Relaxed structures: Rh(001) on ZrO2(110) (polar orthorhombic hafnia structure)

The metal film is strained to fit the substrate, and the learned potential PET-MAD placed it. DFT then relaxed the substrate's upper half and the film's two nearest planes, with the rest of the film rigid.

The substrate's slab alone (72 O and 36 Zr atoms), relaxed in r2SCAN+rVV10:
108
Lattice="-7.3076 0 0 0 -15.253 0 0 0 28.2929" pbc="T T F"
O -2.486 -14.046 5.5
O -6.895 -11.821 5.522
O -2.486 -8.962 5.5
O -6.895 -6.737 5.522
O -2.486 -3.877 5.5
O -6.895 -1.652 5.522
O -2.376 -11.414 5.686
O -2.376 -6.33 5.686
O -2.376 -1.245 5.686
Zr -4.077 -15.236 5.941
Zr -4.077 -10.152 5.941
Zr -4.077 -5.068 5.941
O -5.995 -14.407 6.035
Zr -0.707 -10.244 5.969
O -5.995 -9.323 6.035
Zr -0.707 -5.159 5.969
O -5.995 -4.239 6.035
Zr -0.707 -0.075 5.969
O -4.48 -11.974 6.818
O -4.48 -6.889 6.818
O -4.48 -1.805 6.818
Zr -6.332 -12.688 7.267
Zr -2.503 -12.719 7.251
Zr -6.332 -7.603 7.267
Zr -2.503 -7.635 7.251
Zr -2.503 -2.55 7.251
Zr -6.332 -2.519 7.267
O -0.806 -13.982 7.598
O -0.806 -8.898 7.598
O -0.806 -3.813 7.598
O -3.681 -14.511 7.717
O -0.748 -11.421 7.718
O -3.681 -9.427 7.717
O -0.748 -6.337 7.718
O -3.681 -4.343 7.717
O -0.748 -1.252 7.718
O -5.965 -13.99 9.092
O -3.103 -11.998 9.13
O -5.965 -8.905 9.092
O -3.103 -6.914 9.13
O -5.965 -3.821 9.092
O -3.103 -1.83 9.13
O -5.863 -11.44 9.201
O -5.863 -6.356 9.201
O -5.863 -1.271 9.201
Zr -0.378 -15.231 9.422
Zr -0.378 -10.147 9.422
Zr -0.378 -5.062 9.422
Zr -4.197 -10.186 9.591
Zr -4.197 -5.102 9.591
Zr -4.197 -0.018 9.591
O -2.206 -14.542 10.001
O -2.206 -9.458 10.001
O -2.206 -4.373 10.001
O -0.691 -12 10.467
O -0.691 -6.916 10.467
O -0.691 -1.832 10.467
Zr -6.017 -12.728 10.867
Zr -6.017 -7.644 10.867
Zr -6.017 -2.56 10.867
Zr -2.528 -12.687 11.035
Zr -2.528 -7.603 11.035
Zr -2.528 -2.519 11.035
O -7.113 -14.54 11.326
O -4.351 -13.982 11.256
O -7.113 -9.456 11.326
O -4.351 -8.897 11.256
O -7.113 -4.372 11.326
O -4.351 -3.813 11.256
O -4.25 -11.447 11.364
O -4.25 -6.362 11.364
O -4.25 -1.278 11.364
O -2.158 -13.961 12.739
O -6.529 -11.966 12.742
O -2.158 -8.876 12.739
O -6.529 -6.882 12.742
O -2.158 -3.792 12.739
O -6.529 -1.798 12.742
O -2.101 -11.438 12.859
O -2.101 -6.353 12.859
O -2.101 -1.269 12.859
Zr -3.882 -15.228 13.191
Zr -0.403 -10.176 13.206
Zr -3.882 -10.143 13.191
Zr -3.882 -5.059 13.191
Zr -0.403 -5.091 13.206
Zr -0.403 -0.007 13.206
O -5.734 -14.514 13.638
O -5.734 -9.429 13.638
O -5.734 -4.345 13.638
O -4.218 -11.861 14.424
O -4.218 -6.777 14.424
O -4.218 -1.693 14.424
Zr -2.199 -12.783 14.488
Zr -6.135 -12.693 14.518
Zr -2.199 -7.699 14.488
Zr -6.135 -7.609 14.518
Zr -2.199 -2.614 14.488
Zr -6.135 -2.525 14.518
O -0.53 -13.954 14.771
O -0.53 -8.87 14.771
O -0.53 -3.786 14.771
O -3.321 -14.359 14.935
O -3.321 -9.275 14.935
O -3.321 -4.191 14.935
O -0.42 -11.502 14.958
O -0.42 -6.418 14.958
O -0.42 -1.333 14.958

The strained film alone (64 Rh atoms), relaxed in r2SCAN+rVV10:
64
Lattice="-7.3076 0 0 0 -15.253 0 0 0 28.2929" pbc="T T F"
Rh -5.96 -13.387 17.252
Rh -2.306 -13.387 17.252
Rh -4.133 -11.481 17.252
Rh -0.479 -11.481 17.252
Rh -5.96 -9.574 17.252
Rh -2.306 -9.574 17.252
Rh -4.133 -7.667 17.252
Rh -0.479 -7.667 17.252
Rh -5.96 -5.761 17.252
Rh -2.306 -5.761 17.252
Rh -4.133 -3.854 17.252
Rh -0.479 -3.854 17.252
Rh -5.96 -1.947 17.252
Rh -2.306 -1.947 17.252
Rh -4.133 -0.041 17.252
Rh -0.479 -0.041 17.252
Rh -4.135 -13.389 19.118
Rh -0.481 -13.389 19.118
Rh -5.962 -11.482 19.118
Rh -2.308 -11.482 19.118
Rh -4.135 -9.575 19.118
Rh -0.481 -9.575 19.118
Rh -5.962 -7.669 19.118
Rh -2.308 -7.669 19.118
Rh -4.135 -5.762 19.118
Rh -0.481 -5.762 19.118
Rh -5.962 -3.856 19.118
Rh -2.308 -3.856 19.118
Rh -4.135 -1.949 19.118
Rh -0.481 -1.949 19.118
Rh -5.962 -0.042 19.118
Rh -2.308 -0.042 19.118
Rh -5.962 -13.388 21.043
Rh -2.308 -13.388 21.043
Rh -4.135 -11.482 21.043
Rh -0.481 -11.482 21.043
Rh -5.962 -9.575 21.043
Rh -2.308 -9.575 21.043
Rh -4.135 -7.668 21.043
Rh -0.481 -7.668 21.043
Rh -5.962 -5.762 21.043
Rh -2.308 -5.762 21.043
Rh -4.135 -3.855 21.043
Rh -0.481 -3.855 21.043
Rh -5.962 -1.948 21.043
Rh -2.308 -1.948 21.043
Rh -4.135 -0.042 21.043
Rh -0.481 -0.042 21.043
Rh -4.135 -13.388 22.937
Rh -0.481 -13.388 22.937
Rh -5.962 -11.482 22.937
Rh -2.308 -11.482 22.937
Rh -4.135 -9.575 22.937
Rh -0.481 -9.575 22.937
Rh -5.962 -7.668 22.937
Rh -2.308 -7.668 22.937
Rh -4.135 -5.762 22.937
Rh -0.481 -5.762 22.937
Rh -5.962 -3.855 22.937
Rh -2.308 -3.855 22.937
Rh -4.135 -1.948 22.937
Rh -0.481 -1.948 22.937
Rh -5.962 -0.042 22.937
Rh -2.308 -0.042 22.937
